Relaxed crystal structures

CuVO3 (Pna21), relaxed in r2SCAN+U:
{"group": "Pna2_1", "cell": {"a": 5.179, "b": 4.957, "c": 7.741}, "sites": [["Cu", "4a", 0.0253, 0.9871, 0.25], ["V", "4a", 0.5162, -0.0036, -0.0004], ["O", "4a", 0.4626, 0.1185, 0.2958], ["O", "4a", 0.2569, 0.704, 0.0952], ["O", "4a", 0.6721, 0.3119, 0.9805]]}

CuVO3 (R3c), relaxed in r2SCANh:
{"group": "R3c", "cell": {"a": 5.023, "c": 13.589}, "sites": [["V", "6a", 0, 0, 0], ["Cu", "6a", 0, 0, 0.2752], ["O", "18b", 0.0497, 0.3301, 0.0551]]}

BiCuO3 (R3c), relaxed in r2SCAN+U:
{"group": "R3c", "cell": {"a": 5.5, "c": 13.475}, "sites": [["Bi", "6a", 0, 0, 0], ["Cu", "6a", 0, 0, 0.2229], ["O", "18b", 0.444, 0.0177, 0.9621]]}
